Relaxed structures: K5CoSeO2

In K5CoSeO2, one Se atom in 4 was replaced by As or Sb. All runs used one cell of 36 atoms, in which the atoms and the lattice relaxed.

K5CoSeO2 (P4/mmm), spin-polarized, relaxed in r2SCAN:
{"group": "P4/mmm", "cell": {"a": 5.296, "c": 8.727}, "sites": [["Co", "1b", 0, 0, 0.5], ["K", "1a", 0, 0, 0], ["K", "4i", 0, 0.5, 0.2627], ["O", "2g", 0, 0, 0.3009], ["Se", "1c", 0.5, 0.5, 0]]}

As substituting for Se in K5CoSeO2 (P4/mmm), 1 in 4, spin-polarized, relaxed in r2SCAN:
{"group": "I4/mmm", "cell": {"a": 10.644, "c": 17.562}, "sites": [["As", "2b", 0, 0, 0.5], ["Co", "8f", 0.25, 0.25, 0.25], ["K", "8h", 0.2399, 0.2399, 0.5], ["K", "16n", 0, 0.247, 0.3697], ["K", "16n", 0, 0.2502, 0.1261], ["O", "16m", 0.2474, 0.2474, 0.1515], ["Se", "2a", 0, 0, 0], ["Se", "4c", 0, 0.5, 0]]}

As substituting for Se in K5CoSeO2 (P4/mmm), 1 in 4, spin-polarized, relaxed in PBEsol:
{"group": "I4/mmm", "cell": {"a": 10.584, "c": 17.405}, "sites": [["As", "2b", 0, 0, 0.5], ["Co", "8f", 0.25, 0.25, 0.25], ["K", "8h", 0.2383, 0.2383, 0.5], ["K", "16n", 0, 0.2473, 0.3676], ["K", "16n", 0, 0.2499, 0.1263], ["O", "16m", 0.2475, 0.2475, 0.1511], ["Se", "2a", 0, 0, 0], ["Se", "4c", 0, 0.5, 0]]}

Sb substituting for Se in K5CoSeO2 (P4/mmm), 1 in 4, spin-polarized, relaxed in r2SCAN:
{"group": "I4/mmm", "cell": {"a": 10.71, "c": 17.604}, "sites": [["Co", "8f", 0.25, 0.25, 0.25], ["K", "8h", 0.2421, 0.2421, 0.5], ["K", "16n", 0, 0.2486, 0.1258], ["K", "16n", 0, 0.2534, 0.367], ["O", "16m", 0.2457, 0.2457, 0.1517], ["Sb", "2b", 0, 0, 0.5], ["Se", "2a", 0, 0, 0], ["Se", "4c", 0, 0.5, 0]]}

Sb substituting for Se in K5CoSeO2 (P4/mmm), 1 in 4, spin-polarized, relaxed in PBEsol:
{"group": "I4/mmm", "cell": {"a": 10.649, "c": 17.446}, "sites": [["Co", "8f", 0.25, 0.25, 0.25], ["K", "8h", 0.2405, 0.2405, 0.5], ["K", "16n", 0, 0.2485, 0.1261], ["K", "16n", 0, 0.253, 0.3653], ["O", "16m", 0.246, 0.246, 0.1514], ["Sb", "2b", 0, 0, 0.5], ["Se", "2a", 0, 0, 0], ["Se", "4c", 0, 0.5, 0]]}
